Relaxed structures: Zr8C4O

One point defect at a time was put into Zr8C4O: C vacancy (site 1 of 3); O interstitial; Zr interstitial. The perfect cell has 26 atoms. Its lattice was held, and the atoms relaxed.

Zr8C4O (P-4m2), relaxed in r2SCAN+rVV10:
{"group": "P-4m2", "cell": {"a": 4.626, "c": 9.557}, "sites": [["C", "1a", 0, 0, 0], ["C", "1c", 0.5, 0.5, 0.5], ["C", "2g", 0, 0.5, 0.7556], ["O", "1b", 0.5, 0.5, 0], ["Zr", "2e", 0, 0, 0.2426], ["Zr", "2f", 0.5, 0.5, 0.2603], ["Zr", "2g", 0, 0.5, 0.5127], ["Zr", "2g", 0, 0.5, 0.9864]]}

A neutral C vacancy (site 1 of 3) in Zr8C4O (P-4m2), 26-atom cell, relaxed in r2SCAN:
{"group": "I-42m", "cell": {"a": 6.554, "c": 19.173}, "sites": [["C", "2b", 0, 0, 0.5], ["C", "4d", 0, 0.5, 0.25], ["C", "8i", 0.2482, 0.2482, 0.8779], ["O", "4c", 0, 0.5, 0], ["Zr", "4e", 0, 0, 0.1263], ["Zr", "4e", 0, 0, 0.3779], ["Zr", "8h", 0, 0.5, 0.1296], ["Zr", "8i", 0.244, 0.244, 0.4935], ["Zr", "8i", 0.2468, 0.2468, 0.7562]]}

A neutral C vacancy (site 1 of 3) in Zr8C4O (P-4m2), 26-atom cell, relaxed in PBEsol:
{"group": "I-42m", "cell": {"a": 6.505, "c": 18.907}, "sites": [["C", "2b", 0, 0, 0.5], ["C", "4d", 0, 0.5, 0.25], ["C", "8i", 0.2486, 0.2486, 0.8773], ["O", "4c", 0, 0.5, 0], ["Zr", "4e", 0, 0, 0.1265], ["Zr", "4e", 0, 0, 0.3779], ["Zr", "8h", 0, 0.5, 0.1285], ["Zr", "8i", 0.2444, 0.2444, 0.494], ["Zr", "8i", 0.2467, 0.2467, 0.7559]]}

A neutral C vacancy (site 1 of 3) in Zr8C4O (P-4m2), 26-atom cell, relaxed in r2SCAN+rVV10:
{"group": "I-42m", "cell": {"a": 6.542, "c": 19.114}, "sites": [["C", "2b", 0, 0, 0.5], ["C", "4d", 0, 0.5, 0.25], ["C", "8i", 0.2482, 0.2482, 0.8779], ["O", "4c", 0, 0.5, 0], ["Zr", "4e", 0, 0, 0.1262], ["Zr", "4e", 0, 0, 0.3778], ["Zr", "8h", 0, 0.5, 0.1293], ["Zr", "8i", 0.2443, 0.2443, 0.4938], ["Zr", "8i", 0.2465, 0.2465, 0.756]]}

A neutral O interstitial in Zr8C4O (P-4m2), 26-atom cell, relaxed in r2SCAN:
{"group": "I-42m", "cell": {"a": 6.554, "c": 19.173}, "sites": [["C", "4c", 0, 0.5, 0], ["C", "4e", 0, 0, 0.2493], ["C", "8i", 0.2495, 0.2495, 0.1262], ["O", "2b", 0, 0, 0.5], ["O", "4d", 0, 0.5, 0.25], ["Zr", "4e", 0, 0, 0.1291], ["Zr", "4e", 0, 0, 0.3717], ["Zr", "8h", 0, 0.5, 0.1208], ["Zr", "8i", 0.2446, 0.2446, 0.507], ["Zr", "8i", 0.2499, 0.2499, 0.2428]]}

A neutral O interstitial in Zr8C4O (P-4m2), 26-atom cell, relaxed in PBEsol:
{"group": "I-42m", "cell": {"a": 6.505, "c": 18.907}, "sites": [["C", "4c", 0, 0.5, 0], ["C", "4e", 0, 0, 0.2492], ["C", "8i", 0.2496, 0.2496, 0.1258], ["O", "2b", 0, 0, 0.5], ["O", "4d", 0, 0.5, 0.25], ["Zr", "4e", 0, 0, 0.1289], ["Zr", "4e", 0, 0, 0.3718], ["Zr", "8h", 0, 0.5, 0.1218], ["Zr", "8i", 0.2439, 0.2439, 0.5068], ["Zr", "8i", 0.2499, 0.2499, 0.2434]]}

A neutral O interstitial in Zr8C4O (P-4m2), 26-atom cell, relaxed in r2SCAN+rVV10:
{"group": "I-42m", "cell": {"a": 6.542, "c": 19.114}, "sites": [["C", "4c", 0, 0.5, 0], ["C", "4e", 0, 0, 0.2494], ["C", "8i", 0.2495, 0.2495, 0.1263], ["O", "2b", 0, 0, 0.5], ["O", "4d", 0, 0.5, 0.25], ["Zr", "4e", 0, 0, 0.1289], ["Zr", "4e", 0, 0, 0.3719], ["Zr", "8h", 0, 0.5, 0.121], ["Zr", "8i", 0.2448, 0.2448, 0.5068], ["Zr", "8i", 0.2499, 0.2499, 0.243]]}

A neutral Zr interstitial in Zr8C4O (P-4m2), 26-atom cell, relaxed in r2SCAN:
27
Lattice="4.6344 4.6344 0 -4.6344 4.6344 0 0 4.6344 9.5867" pbc="T T T"
Zr -0.007 2.384 0.127
Zr -0.007 7.018 0.087
Zr -0.007 4.77 2.174
Zr -0.007 9.267 2.174
C -0.007 7.018 2.333
C -0.007 2.384 2.412
Zr -2.355 7.018 2.492
Zr 2.34 7.018 2.492
Zr -0.007 3.546 4.606
Zr -0.007 10.491 4.606
Zr -0.007 7.018 4.674
C -2.485 7.018 4.783
C 2.47 7.018 4.783
Zr -2.325 9.336 4.985
Zr 2.31 9.336 4.985
Zr -2.641 7.018 7.093
Zr 2.627 7.018 7.093
Zr -0.007 4.971 7.307
Zr -0.007 9.066 7.307
C -2.325 9.336 7.255
C 2.31 9.336 7.255
Zr -2.325 9.336 9.443
Zr 2.31 9.336 9.443
C -0.007 4.734 9.545
C -0.007 9.303 9.545
O -2.37 7.018 9.576
O 2.355 7.018 9.576

A neutral Zr interstitial in Zr8C4O (P-4m2), 26-atom cell, relaxed in PBEsol:
27
Lattice="4.5999 4.5999 0 -4.5999 4.5999 0 0 4.5999 9.4537" pbc="T T T"
Zr -0.007 2.366 0.122
Zr -0.007 6.966 0.078
Zr -0.007 4.729 2.151
Zr -0.007 9.204 2.151
C -0.007 6.966 2.306
C -0.007 2.366 2.412
Zr -2.332 6.966 2.435
Zr 2.317 6.966 2.435
Zr -0.007 3.525 4.56
Zr -0.007 6.966 4.612
Zr -0.007 10.407 4.56
C -2.469 6.966 4.718
C 2.455 6.966 4.718
Zr -2.307 9.266 4.887
Zr 2.293 9.266 4.887
Zr -2.594 6.966 7.012
Zr 2.579 6.966 7.012
C -2.307 9.266 7.136
C 2.293 9.266 7.136
Zr -0.007 4.942 7.2
Zr -0.007 8.99 7.2
Zr -2.307 9.266 9.322
Zr 2.293 9.266 9.322
C -0.007 4.694 9.412
O -2.345 6.966 9.449
O 2.331 6.966 9.449
C -0.007 9.239 9.412

A neutral Zr interstitial in Zr8C4O (P-4m2), 26-atom cell, relaxed in r2SCAN+rVV10:
27
Lattice="4.6261 4.6261 0 -4.6261 4.6261 0 0 4.6261 9.5569" pbc="T T T"
Zr -0.007 2.38 0.124
Zr -0.007 7.006 0.083
Zr -0.007 4.76 2.17
Zr -0.007 9.252 2.17
C -0.007 7.006 2.327
C -0.007 2.38 2.408
Zr -2.349 7.006 2.479
Zr 2.335 7.006 2.479
Zr -0.007 3.541 4.595
Zr -0.007 10.47 4.595
Zr -0.007 7.006 4.663
C -2.48 7.006 4.768
C 2.466 7.006 4.768
Zr -2.32 9.319 4.963
Zr 2.306 9.319 4.963
Zr -2.639 7.006 7.075
Zr 2.624 7.006 7.075
C -2.32 9.319 7.23
C 2.306 9.319 7.23
Zr -0.007 4.965 7.282
Zr -0.007 9.047 7.282
Zr -2.32 9.319 9.419
Zr 2.306 9.319 9.419
C -0.007 4.724 9.515
O -2.364 7.006 9.547
O 2.35 7.006 9.547
C -0.007 9.288 9.515
